Relaxed structures from a DFT study of Ge in place of Al at the 180° domain wall on (21-30) in wurtzite AlN

They can include metastable forms and reference structures, such as a clean host or a free molecule. Learned potentials proposed many of the starting structures, and made any amorphous part.

The defect with the wall at one place (Al107GeN108, charge +1), relaxed in r2SCAN+rVV10:
216
Lattice="9.9454 0 0 0 8.2116 0 -0.0002 2.931 27.5021" pbc="T T T"
N 2.642 0.24 0.374
N 7.615 0.24 0.374
Al 4.557 0.251 0.378
Al 9.529 0.251 0.379
N 0.155 1.983 0.714
Al 2.071 1.971 0.715
N 5.128 1.983 0.714
Al 7.043 1.971 0.715
N 2.639 5.526 1.397
Al 4.559 5.528 1.402
N 7.612 5.526 1.398
Al 9.532 5.528 1.403
N 0.17 7.278 1.711
Al 2.056 7.272 1.699
N 5.143 7.278 1.71
Al 7.029 7.272 1.699
N 2.654 2.589 2.389
Al 4.544 2.587 2.381
N 7.627 2.589 2.389
Al 9.517 2.587 2.381
N 0.168 4.34 2.731
Al 2.06 4.345 2.719
N 5.141 4.34 2.729
Al 7.032 4.345 2.719
N 2.65 7.866 3.401
Al 4.547 7.868 3.401
N 7.623 7.866 3.402
Al 9.519 7.867 3.401
N 0.164 1.414 3.744
Al 2.062 1.412 3.738
N 5.137 1.414 3.743
Al 7.035 1.412 3.738
N 2.651 4.929 4.422
Al 4.548 4.93 4.417
N 7.624 4.929 4.422
Al 9.52 4.929 4.419
Al 2.064 6.69 4.747
Al 7.036 6.69 4.748
N 0.165 6.69 4.758
N 5.137 6.69 4.756
N 2.651 1.999 5.438
Al 4.549 1.998 5.428
N 7.624 1.999 5.438
Al 9.521 1.998 5.43
N 0.165 3.757 5.781
Al 2.063 3.758 5.766
N 5.138 3.757 5.778
Al 7.035 3.758 5.768
Al 4.549 7.276 6.442
Al 9.521 7.277 6.442
N 2.651 7.277 6.45
N 7.624 7.277 6.451
N 0.165 0.824 6.794
Al 2.063 0.824 6.78
N 5.137 0.824 6.791
Al 7.034 0.823 6.78
N 2.65 4.344 7.472
Al 4.549 4.344 7.461
N 7.624 4.344 7.474
Al 9.522 4.345 7.464
N 0.165 6.106 7.809
Al 2.061 6.105 7.791
N 5.137 6.105 7.806
Al 7.033 6.105 7.792
N 2.649 1.409 8.486
Al 4.548 1.41 8.472
N 7.622 1.408 8.486
Al 9.518 1.411 8.472
N 0.164 3.167 8.838
Al 2.062 3.166 8.805
N 5.135 3.168 8.826
Al 7.03 3.165 8.807
N 2.653 6.694 9.497
Al 4.546 6.689 9.491
N 7.627 6.694 9.499
Al 9.516 6.693 9.491
Al 2.06 8.445 9.829
N 5.139 8.445 9.838
Al 7.027 8.446 9.829
N 0.168 8.453 9.846
N 2.656 3.758 10.514
Al 4.546 3.765 10.51
N 7.625 3.754 10.519
Al 9.502 3.78 10.502
N 0.152 5.51 10.831
Al 2.078 5.508 10.81
N 5.122 5.509 10.83
Al 7.04 5.508 10.81
N 2.64 9.045 11.514
Al 9.516 9.044 11.503
Al 4.56 9.056 11.501
N 7.612 9.053 11.514
Al 2.11 2.564 11.819
Al 7.026 2.569 11.832
N 0.163 2.587 11.87
N 5.112 2.583 11.856
Al 0.261 6.13 12.584
N 2.165 6.102 12.604
Al 5.228 6.115 12.599
N 7.145 6.103 12.601
Al 2.749 7.834 12.943
N 4.659 7.846 12.942
Al 7.7 7.837 12.944
N 9.622 7.845 12.948
Ge 0.262 3.183 13.634
N 2.159 3.182 13.63
Al 5.234 3.181 13.63
N 7.152 3.176 13.615
N 4.645 4.926 13.936
Al 7.695 4.925 13.929
N 9.614 4.916 13.933
Al 2.771 4.951 13.938
Al 0.278 8.43 14.609
Al 5.24 8.448 14.613
N 2.159 8.457 14.614
N 7.133 8.456 14.617
N 9.616 2.006 14.941
Al 2.77 1.984 14.975
N 4.648 1.998 14.951
Al 7.69 2 14.952
N 2.161 5.518 15.625
Al 5.24 5.521 15.641
N 7.14 5.518 15.623
Al 0.275 5.53 15.664
Al 2.756 7.278 15.981
N 4.65 7.279 15.966
Al 7.717 7.278 15.978
N 9.619 7.283 15.961
N 2.161 2.584 16.643
N 7.138 2.583 16.642
Al 0.274 2.595 16.683
Al 5.239 2.585 16.66
Al 2.756 4.346 16.994
N 4.651 4.344 16.98
Al 7.718 4.345 16.992
N 9.62 4.346 16.979
Al 0.265 7.863 17.674
N 2.161 7.863 17.659
Al 5.237 7.863 17.672
N 7.134 7.862 17.66
Al 2.752 9.621 18.014
N 4.648 9.623 17.998
Al 7.718 9.621 18.011
N 9.618 9.622 17.991
Al 0.264 4.933 18.692
N 2.16 4.93 18.673
Al 5.237 4.931 18.688
N 7.134 4.93 18.674
Al 2.75 6.689 19.026
N 4.647 6.69 19.014
Al 7.72 6.689 19.026
N 9.619 6.691 19.012
Al 0.262 10.208 19.705
N 2.158 10.209 19.691
Al 5.235 10.209 19.705
N 7.133 10.208 19.692
Al 2.749 3.757 20.04
N 4.646 3.757 20.029
Al 7.72 3.756 20.04
N 9.618 3.756 20.027
Al 0.262 7.276 20.719
N 2.159 7.276 20.707
Al 5.234 7.276 20.718
N 7.132 7.276 20.708
N 4.646 9.035 21.047
N 9.618 9.035 21.045
Al 2.748 9.035 21.057
Al 7.72 9.035 21.057
Al 0.261 4.342 21.733
N 2.159 4.343 21.722
Al 5.234 4.343 21.732
N 7.132 4.343 21.722
Al 2.748 6.102 22.07
N 4.645 6.102 22.062
Al 7.72 6.102 22.07
N 9.618 6.101 22.061
N 2.159 9.622 22.742
N 7.132 9.622 22.742
Al 0.26 9.621 22.75
Al 5.233 9.622 22.751
Al 2.749 3.17 23.082
N 4.646 3.171 23.078
Al 7.722 3.17 23.082
N 9.618 3.17 23.077
Al 0.262 6.688 23.761
N 2.159 6.686 23.756
Al 5.235 6.689 23.761
N 7.132 6.686 23.756
Al 2.75 8.444 24.098
N 4.646 8.446 24.097
Al 7.723 8.444 24.098
N 9.619 8.446 24.097
Al 0.264 3.755 24.78
N 2.156 3.759 24.77
Al 5.237 3.755 24.78
N 7.129 3.759 24.77
Al 2.753 5.513 25.118
N 4.643 5.511 25.11
Al 7.725 5.513 25.118
N 9.616 5.511 25.11
Al 0.268 9.04 25.799
N 2.154 9.034 25.788
Al 5.24 9.04 25.799
N 7.127 9.034 25.789
Al 2.737 10.783 26.096
N 4.657 10.785 26.102
Al 7.71 10.783 26.097
N 9.63 10.785 26.102
Al 0.254 6.129 26.784
N 2.169 6.117 26.785
Al 5.226 6.13 26.784
N 7.141 6.117 26.785
Al 2.74 7.849 27.12
Al 7.713 7.849 27.121
N 4.654 7.86 27.125
N 9.627 7.86 27.125

The defect with the wall at one place (Al107GeN108, charge +1), relaxed in r2SCAN+rVV10:
216
Lattice="9.9454 0 0 0 8.2116 0 -0.0002 2.931 27.5021" pbc="T T T"
N 2.642 0.24 0.374
N 7.615 0.24 0.374
Al 4.557 0.251 0.378
Al 9.53 0.251 0.379
N 0.155 1.983 0.715
Al 2.071 1.971 0.715
N 5.128 1.983 0.714
Al 7.043 1.971 0.715
N 2.64 5.526 1.397
Al 4.56 5.529 1.402
N 7.613 5.526 1.397
Al 9.533 5.529 1.402
N 0.17 7.278 1.711
Al 2.057 7.272 1.7
N 5.143 7.278 1.71
Al 7.029 7.272 1.7
N 2.654 2.589 2.389
Al 4.545 2.587 2.381
N 7.627 2.589 2.39
Al 9.517 2.587 2.381
N 0.169 4.341 2.73
Al 2.06 4.346 2.718
N 5.142 4.341 2.729
Al 7.033 4.345 2.719
N 2.651 7.866 3.402
Al 4.548 7.868 3.401
N 7.624 7.866 3.402
Al 9.52 7.867 3.402
N 0.165 1.414 3.744
Al 2.063 1.412 3.738
N 5.138 1.414 3.743
Al 7.036 1.412 3.738
N 2.652 4.93 4.421
Al 4.549 4.93 4.416
N 7.625 4.93 4.422
Al 9.521 4.93 4.418
Al 2.065 6.691 4.748
Al 7.037 6.691 4.749
N 0.166 6.69 4.758
N 5.138 6.69 4.757
N 2.652 1.999 5.438
Al 4.55 1.998 5.429
N 7.625 1.999 5.438
Al 9.523 1.998 5.43
N 0.167 3.757 5.779
Al 2.064 3.758 5.765
N 5.139 3.758 5.776
Al 7.037 3.758 5.766
Al 4.55 7.277 6.442
Al 9.522 7.277 6.443
N 2.652 7.277 6.452
N 7.625 7.277 6.453
N 0.166 0.825 6.795
Al 2.064 0.824 6.781
N 5.138 0.825 6.792
Al 7.036 0.824 6.781
N 2.651 4.345 7.469
Al 4.55 4.344 7.458
N 7.626 4.344 7.471
Al 9.523 4.345 7.46
N 0.166 6.104 7.81
Al 2.064 6.104 7.795
N 5.138 6.103 7.807
Al 7.036 6.104 7.796
N 2.651 1.412 8.488
Al 4.551 1.411 8.476
N 7.624 1.411 8.488
Al 9.52 1.411 8.476
N 0.166 3.17 8.835
Al 2.064 3.171 8.805
N 5.137 3.172 8.823
Al 7.032 3.17 8.806
N 2.649 6.687 9.501
Al 4.549 6.691 9.487
N 7.625 6.688 9.503
Al 9.521 6.695 9.486
Al 2.063 8.444 9.822
N 5.135 8.448 9.842
Al 7.03 8.445 9.823
N 0.164 8.456 9.851
N 2.655 3.764 10.512
Al 4.549 3.759 10.505
N 7.625 3.759 10.517
Al 9.507 3.773 10.498
Al 2.061 5.518 10.848
Al 7.027 5.516 10.847
N 0.168 5.512 10.856
N 5.14 5.513 10.853
N 2.656 9.031 11.532
Al 4.546 9.034 11.531
N 7.627 9.038 11.533
Al 9.503 9.02 11.534
Al 2.115 2.567 11.812
N 5.109 2.577 11.849
Al 7.028 2.57 11.823
N 0.161 2.581 11.863
N 2.638 6.113 12.53
Al 4.558 6.13 12.516
N 7.618 6.119 12.53
Al 9.52 6.14 12.501
Al 2.077 7.847 12.859
N 0.156 7.859 12.87
N 5.126 7.859 12.868
Al 7.037 7.853 12.859
Ge 0.262 3.184 13.625
N 2.156 3.175 13.625
Al 5.235 3.182 13.621
N 7.147 3.171 13.607
Al 2.761 4.927 13.971
N 4.661 4.911 13.956
Al 7.674 4.908 13.955
N 9.626 4.897 13.956
Al 0.26 8.44 14.645
N 2.169 8.461 14.638
Al 5.225 8.456 14.648
N 7.149 8.459 14.637
N 4.645 2.002 14.949
Al 7.694 1.995 14.947
N 9.613 2.01 14.938
Al 2.772 1.977 14.972
N 2.155 5.52 15.629
Al 5.241 5.52 15.636
N 7.134 5.521 15.627
Al 0.273 5.526 15.658
Al 2.755 7.28 15.976
N 4.644 7.273 15.969
Al 7.717 7.28 15.973
N 9.612 7.275 15.964
N 2.161 2.587 16.64
N 7.138 2.586 16.639
Al 0.274 2.599 16.682
Al 5.239 2.59 16.66
Al 2.756 4.346 16.998
N 4.65 4.347 16.982
Al 7.718 4.345 16.995
N 9.619 4.348 16.981
Al 0.265 7.861 17.676
N 2.159 7.861 17.659
Al 5.236 7.861 17.675
N 7.133 7.861 17.659
Al 2.75 9.62 18.011
N 4.647 9.623 17.995
Al 7.716 9.621 18.007
N 9.617 9.622 17.987
Al 0.262 4.933 18.693
N 2.158 4.93 18.675
Al 5.235 4.931 18.689
N 7.133 4.93 18.675
Al 2.749 6.69 19.027
N 4.645 6.69 19.015
Al 7.719 6.69 19.026
N 9.617 6.69 19.013
Al 0.26 10.208 19.703
N 2.157 10.208 19.689
Al 5.234 10.209 19.703
N 7.132 10.208 19.689
Al 2.748 3.756 20.04
N 4.645 3.756 20.029
Al 7.719 3.756 20.04
N 9.617 3.755 20.028
Al 0.261 7.276 20.719
N 2.158 7.276 20.708
Al 5.233 7.276 20.719
N 7.131 7.276 20.708
N 4.644 9.036 21.046
N 9.616 9.035 21.045
Al 2.747 9.035 21.056
Al 7.718 9.035 21.056
Al 0.26 4.342 21.733
N 2.158 4.343 21.722
Al 5.233 4.342 21.733
N 7.13 4.343 21.722
Al 2.747 6.102 22.071
N 4.644 6.101 22.062
Al 7.719 6.101 22.071
N 9.617 6.101 22.061
Al 0.259 9.621 22.75
N 2.158 9.622 22.741
N 7.131 9.622 22.741
Al 5.232 9.622 22.75
Al 2.748 3.17 23.082
N 4.645 3.171 23.078
Al 7.721 3.17 23.082
N 9.617 3.17 23.078
Al 0.261 6.688 23.761
N 2.159 6.686 23.756
Al 5.234 6.688 23.761
N 7.131 6.686 23.757
Al 2.749 8.444 24.097
N 4.646 8.446 24.097
Al 7.722 8.444 24.097
N 9.618 8.446 24.096
Al 0.264 3.755 24.78
N 2.155 3.759 24.77
Al 5.236 3.755 24.78
N 7.128 3.759 24.77
Al 2.752 5.513 25.118
N 4.642 5.511 25.11
Al 7.725 5.513 25.118
N 9.615 5.511 25.11
Al 0.267 9.04 25.799
N 2.154 9.034 25.788
Al 5.24 9.04 25.799
N 7.127 9.034 25.788
Al 2.737 10.783 26.097
N 4.657 10.785 26.102
Al 7.71 10.783 26.097
N 9.63 10.785 26.102
Al 0.253 6.129 26.784
N 2.168 6.117 26.785
Al 5.226 6.129 26.784
N 7.141 6.117 26.786
Al 2.74 7.849 27.12
Al 7.713 7.849 27.12
N 4.654 7.86 27.125
N 9.627 7.86 27.125

The defect with the wall at one place (Al107GeN108, charge +1), relaxed in r2SCAN+rVV10:
216
Lattice="9.9454 0 0 0 8.2116 0 -0.0002 2.931 27.5021" pbc="T T T"
N 2.646 0.24 0.376
N 7.619 0.24 0.376
Al 4.561 0.251 0.38
Al 9.534 0.251 0.38
N 0.16 1.983 0.715
Al 2.075 1.971 0.716
N 5.132 1.983 0.716
Al 7.048 1.971 0.717
N 2.644 5.526 1.399
Al 4.564 5.528 1.404
N 7.617 5.526 1.399
Al 9.537 5.528 1.404
N 0.174 7.278 1.712
Al 2.061 7.272 1.701
N 5.147 7.278 1.712
Al 7.034 7.272 1.701
N 2.659 2.589 2.391
Al 4.549 2.587 2.382
N 7.631 2.589 2.391
Al 9.522 2.587 2.382
N 0.173 4.34 2.731
Al 2.065 4.345 2.72
N 5.146 4.341 2.731
Al 7.037 4.345 2.72
N 2.655 7.865 3.404
Al 4.552 7.867 3.403
N 7.628 7.865 3.404
Al 9.524 7.867 3.403
N 0.17 1.414 3.745
Al 2.067 1.411 3.739
N 5.142 1.414 3.744
Al 7.04 1.412 3.739
N 2.656 4.929 4.423
Al 4.553 4.93 4.418
N 7.629 4.929 4.424
Al 9.526 4.929 4.419
N 0.17 6.689 4.76
Al 2.069 6.69 4.75
N 5.143 6.69 4.759
Al 7.042 6.69 4.75
N 2.657 1.999 5.439
Al 4.554 1.998 5.43
N 7.63 1.999 5.439
Al 9.527 1.998 5.43
N 0.171 3.757 5.78
Al 2.069 3.757 5.768
N 5.143 3.757 5.779
Al 7.041 3.758 5.768
Al 4.554 7.277 6.444
Al 9.527 7.276 6.444
N 2.656 7.276 6.454
N 7.63 7.276 6.455
N 0.17 0.824 6.794
Al 2.068 0.824 6.781
N 5.143 0.824 6.793
Al 7.04 0.824 6.781
N 2.655 4.344 7.473
Al 4.553 4.345 7.461
N 7.63 4.344 7.473
Al 9.527 4.345 7.46
N 0.17 6.104 7.812
Al 2.068 6.104 7.798
N 5.142 6.104 7.811
Al 7.039 6.104 7.797
N 2.655 1.411 8.485
Al 4.553 1.41 8.474
N 7.628 1.411 8.487
Al 9.524 1.41 8.473
N 0.17 3.167 8.832
Al 2.07 3.168 8.812
N 5.141 3.17 8.827
Al 7.036 3.169 8.809
N 2.653 6.69 9.506
Al 4.552 6.69 9.493
N 7.629 6.69 9.506
Al 9.526 6.693 9.49
Al 7.034 8.448 9.823
N 0.169 8.457 9.846
Al 2.068 8.45 9.825
N 5.14 8.451 9.842
N 2.65 3.753 10.521
Al 4.55 3.759 10.505
N 7.627 3.754 10.521
Al 9.515 3.775 10.488
Al 2.066 5.514 10.845
Al 7.029 5.515 10.841
N 0.166 5.515 10.861
N 5.136 5.514 10.859
N 2.655 9.04 11.531
Al 4.549 9.03 11.529
N 7.632 9.041 11.534
Al 9.514 9.008 11.527
Al 7.017 2.574 11.843
N 0.171 2.583 11.89
Al 2.095 2.581 11.872
N 5.14 2.58 11.876
Al 4.545 6.107 12.548
N 7.633 6.1 12.547
Al 9.511 6.119 12.532
N 2.655 6.1 12.551
Al 7.04 7.851 12.85
N 0.16 7.85 12.867
Al 2.088 7.853 12.853
N 5.125 7.852 12.862
Al 4.552 3.196 13.542
N 7.63 3.191 13.538
Ge 9.524 3.198 13.539
N 2.639 3.18 13.552
N 0.161 4.911 13.88
Al 2.112 4.919 13.887
N 5.128 4.924 13.884
Al 7.027 4.943 13.879
Al 0.27 8.447 14.638
N 7.147 8.447 14.63
N 2.174 8.455 14.634
Al 5.227 8.455 14.642
Al 2.762 1.966 14.989
N 4.676 1.985 14.972
Al 7.674 1.957 14.999
N 9.622 1.994 14.961
Al 0.264 5.535 15.693
N 2.171 5.529 15.652
Al 5.228 5.527 15.675
N 7.153 5.523 15.651
Al 2.762 7.276 15.972
N 4.646 7.276 15.969
Al 7.727 7.27 15.971
N 9.618 7.284 15.963
N 2.163 2.59 16.644
Al 0.282 2.6 16.672
Al 5.24 2.588 16.659
N 7.133 2.591 16.65
Al 2.758 4.348 16.993
N 4.646 4.341 16.988
Al 7.724 4.349 16.994
N 9.618 4.342 16.984
Al 0.271 7.868 17.677
N 2.165 7.865 17.658
Al 5.241 7.867 17.676
N 7.139 7.865 17.657
Al 2.755 9.621 18.015
N 4.651 9.625 18
Al 7.722 9.621 18.016
N 9.621 9.627 17.988
Al 0.267 4.933 18.697
N 2.162 4.93 18.675
Al 5.239 4.931 18.694
N 7.136 4.93 18.677
Al 2.751 6.691 19.025
N 4.65 6.69 19.014
Al 7.722 6.691 19.025
N 9.621 6.692 19.011
Al 0.264 10.21 19.704
N 2.161 10.21 19.692
Al 5.237 10.21 19.706
N 7.136 10.21 19.694
Al 2.751 3.758 20.042
N 4.648 3.757 20.032
Al 7.722 3.758 20.043
N 9.62 3.756 20.03
Al 0.264 7.277 20.719
N 2.162 7.277 20.708
Al 5.237 7.277 20.72
N 7.135 7.277 20.708
N 4.648 9.036 21.049
N 9.62 9.036 21.046
Al 2.75 9.036 21.058
Al 7.723 9.035 21.059
Al 0.264 4.343 21.735
N 2.161 4.344 21.724
Al 5.236 4.343 21.735
N 7.134 4.344 21.725
Al 2.75 6.103 22.071
N 4.648 6.103 22.064
Al 7.723 6.103 22.072
N 9.62 6.102 22.062
N 2.162 9.622 22.743
N 7.135 9.622 22.744
Al 0.263 9.622 22.751
Al 5.235 9.622 22.752
Al 2.752 3.171 23.084
N 4.648 3.171 23.08
Al 7.724 3.171 23.084
N 9.621 3.171 23.079
Al 0.265 6.689 23.762
N 2.162 6.687 23.758
Al 5.237 6.689 23.763
N 7.135 6.687 23.758
Al 2.753 8.445 24.099
N 4.649 8.447 24.099
Al 7.726 8.445 24.099
N 9.622 8.447 24.098
Al 0.267 3.755 24.782
N 2.159 3.76 24.772
Al 5.24 3.755 24.782
N 7.132 3.76 24.772
Al 2.756 5.513 25.119
N 4.646 5.511 25.111
Al 7.728 5.513 25.119
N 9.619 5.511 25.111
Al 0.271 9.04 25.8
N 2.158 9.034 25.79
Al 5.244 9.04 25.801
N 7.13 9.034 25.791
Al 2.741 10.783 26.098
N 4.661 10.786 26.104
Al 7.713 10.783 26.099
N 9.633 10.786 26.104
Al 0.257 6.13 26.785
N 2.172 6.117 26.787
Al 5.23 6.13 26.785
N 7.145 6.118 26.787
Al 2.744 7.849 27.122
Al 7.717 7.849 27.122
N 4.658 7.86 27.127
N 9.631 7.86 27.127

The defect with the wall at one place (Al107GeN108, charge +1), relaxed in r2SCAN+rVV10:
216
Lattice="9.9454 0 0 0 8.2116 0 -0.0002 2.931 27.5021" pbc="T T T"
N 2.646 0.24 0.376
N 7.619 0.24 0.376
Al 4.561 0.251 0.38
Al 9.533 0.251 0.38
N 0.159 1.983 0.716
Al 2.074 1.971 0.717
N 5.132 1.983 0.716
Al 7.047 1.971 0.717
N 2.643 5.526 1.399
Al 4.563 5.529 1.404
N 7.616 5.526 1.399
Al 9.536 5.529 1.404
N 0.173 7.278 1.713
Al 2.06 7.272 1.701
N 5.146 7.278 1.712
Al 7.033 7.272 1.701
N 2.657 2.589 2.391
Al 4.548 2.587 2.383
N 7.63 2.589 2.392
Al 9.52 2.587 2.383
N 0.172 4.341 2.732
Al 2.063 4.345 2.72
N 5.144 4.341 2.732
Al 7.036 4.345 2.721
N 2.654 7.866 3.404
Al 4.55 7.868 3.403
N 7.626 7.866 3.404
Al 9.523 7.867 3.403
N 0.168 1.414 3.745
Al 2.066 1.412 3.74
N 5.14 1.414 3.745
Al 7.038 1.412 3.74
N 2.654 4.93 4.424
Al 4.551 4.93 4.419
N 7.627 4.93 4.424
Al 9.524 4.93 4.419
N 0.168 6.69 4.759
Al 2.067 6.69 4.75
N 5.141 6.69 4.759
Al 7.039 6.691 4.75
N 2.654 1.999 5.439
Al 4.552 1.999 5.431
N 7.627 1.999 5.44
Al 9.525 1.998 5.431
N 0.168 3.757 5.781
Al 2.066 3.758 5.769
N 5.141 3.758 5.78
Al 7.038 3.758 5.769
Al 4.552 7.277 6.444
Al 9.524 7.277 6.443
N 2.654 7.277 6.454
N 7.627 7.277 6.454
N 0.168 0.825 6.795
Al 2.066 0.824 6.782
N 5.14 0.825 6.794
Al 7.037 0.824 6.782
N 2.653 4.344 7.474
Al 4.551 4.345 7.462
N 7.628 4.344 7.474
Al 9.524 4.345 7.461
N 0.167 6.104 7.81
Al 2.066 6.104 7.797
N 5.14 6.104 7.809
Al 7.037 6.104 7.797
N 2.653 1.411 8.488
Al 4.551 1.411 8.476
N 7.625 1.412 8.489
Al 9.521 1.411 8.474
N 0.167 3.168 8.834
Al 2.067 3.169 8.813
N 5.138 3.171 8.829
Al 7.034 3.17 8.811
N 2.651 6.691 9.503
Al 4.549 6.691 9.49
N 7.627 6.69 9.503
Al 9.523 6.693 9.487
Al 2.067 8.45 9.829
N 5.137 8.45 9.843
Al 7.033 8.447 9.827
N 0.167 8.455 9.846
N 2.648 3.756 10.523
Al 4.549 3.76 10.509
N 7.624 3.757 10.524
Al 9.514 3.774 10.493
Al 2.065 5.52 10.844
Al 7.028 5.521 10.841
N 0.165 5.518 10.857
N 5.135 5.518 10.856
N 2.647 9.035 11.535
Al 4.548 9.032 11.525
N 7.625 9.034 11.536
Al 9.513 9.012 11.522
Al 7.016 2.571 11.838
N 0.162 2.588 11.893
Al 2.093 2.581 11.864
N 5.134 2.583 11.879
N 2.652 6.107 12.548
Al 4.546 6.103 12.545
N 7.629 6.105 12.546
Al 9.512 6.112 12.528
N 0.171 7.853 12.888
Al 2.066 7.861 12.889
N 5.138 7.858 12.887
Al 7.025 7.861 12.888
N 2.655 3.17 13.566
Al 4.542 3.174 13.572
N 7.64 3.171 13.565
Ge 9.511 3.176 13.569
N 0.156 4.903 13.872
Al 2.113 4.924 13.876
N 5.124 4.919 13.878
Al 7.028 4.945 13.873
N 2.638 8.464 14.563
Al 4.557 8.472 14.559
N 7.623 8.467 14.555
Al 9.528 8.457 14.554
N 0.159 2.011 14.881
Al 2.109 1.987 14.905
N 5.129 1.997 14.897
Al 7.028 1.967 14.916
N 2.169 5.519 15.645
N 7.15 5.519 15.645
Al 0.268 5.535 15.684
Al 5.23 5.53 15.666
Al 2.748 7.251 16.004
N 4.661 7.262 15.988
Al 7.715 7.25 16.002
N 9.638 7.265 15.984
Al 0.263 2.607 16.708
N 2.171 2.59 16.668
Al 5.228 2.598 16.692
N 7.152 2.593 16.668
Al 2.76 4.34 16.989
N 4.644 4.345 16.984
Al 7.727 4.341 16.988
N 9.617 4.347 16.982
Al 0.274 7.866 17.673
N 2.162 7.866 17.663
Al 5.244 7.866 17.669
N 7.136 7.868 17.661
Al 2.758 9.62 18.011
N 4.647 9.62 18.001
Al 7.727 9.623 18.008
N 9.62 9.62 17.995
Al 0.269 4.937 18.697
N 2.164 4.931 18.672
Al 5.241 4.935 18.693
N 7.138 4.932 18.673
Al 2.755 6.689 19.029
N 4.651 6.693 19.015
Al 7.724 6.691 19.028
N 9.623 6.693 19.014
Al 0.268 10.208 19.709
N 2.163 10.207 19.692
Al 5.24 10.208 19.708
N 7.138 10.208 19.692
Al 2.752 3.757 20.039
N 4.65 3.756 20.029
Al 7.723 3.757 20.038
N 9.622 3.756 20.027
Al 0.266 7.277 20.72
N 2.163 7.276 20.71
Al 5.239 7.277 20.72
N 7.136 7.277 20.709
N 4.65 9.036 21.05
N 9.622 9.035 21.048
Al 2.752 9.036 21.058
Al 7.724 9.036 21.058
Al 0.265 4.342 21.733
N 2.163 4.343 21.722
Al 5.238 4.343 21.733
N 7.136 4.343 21.723
Al 2.752 6.102 22.072
N 4.65 6.102 22.063
Al 7.724 6.102 22.071
N 9.622 6.101 22.062
N 2.163 9.622 22.744
N 7.136 9.622 22.744
Al 0.265 9.621 22.752
Al 5.237 9.622 22.753
Al 2.753 3.171 23.083
N 4.65 3.171 23.079
Al 7.726 3.171 23.083
N 9.622 3.171 23.079
Al 0.266 6.688 23.762
N 2.164 6.686 23.758
Al 5.239 6.689 23.763
N 7.136 6.686 23.758
Al 2.754 8.444 24.099
N 4.651 8.446 24.099
Al 7.727 8.444 24.099
N 9.623 8.446 24.099
Al 0.268 3.755 24.781
N 2.16 3.76 24.771
Al 5.241 3.755 24.782
N 7.133 3.76 24.771
Al 2.757 5.513 25.119
N 4.647 5.511 25.112
Al 7.729 5.513 25.119
N 9.62 5.511 25.111
Al 0.272 9.04 25.801
N 2.158 9.034 25.79
Al 5.245 9.04 25.801
N 7.131 9.034 25.79
Al 2.741 10.783 26.098
N 4.661 10.786 26.104
Al 7.714 10.783 26.098
N 9.634 10.786 26.104
Al 0.258 6.13 26.785
N 2.173 6.117 26.787
Al 5.23 6.13 26.785
N 7.145 6.117 26.787
Al 2.744 7.849 27.122
Al 7.717 7.849 27.122
N 4.659 7.86 27.127
N 9.631 7.86 27.127
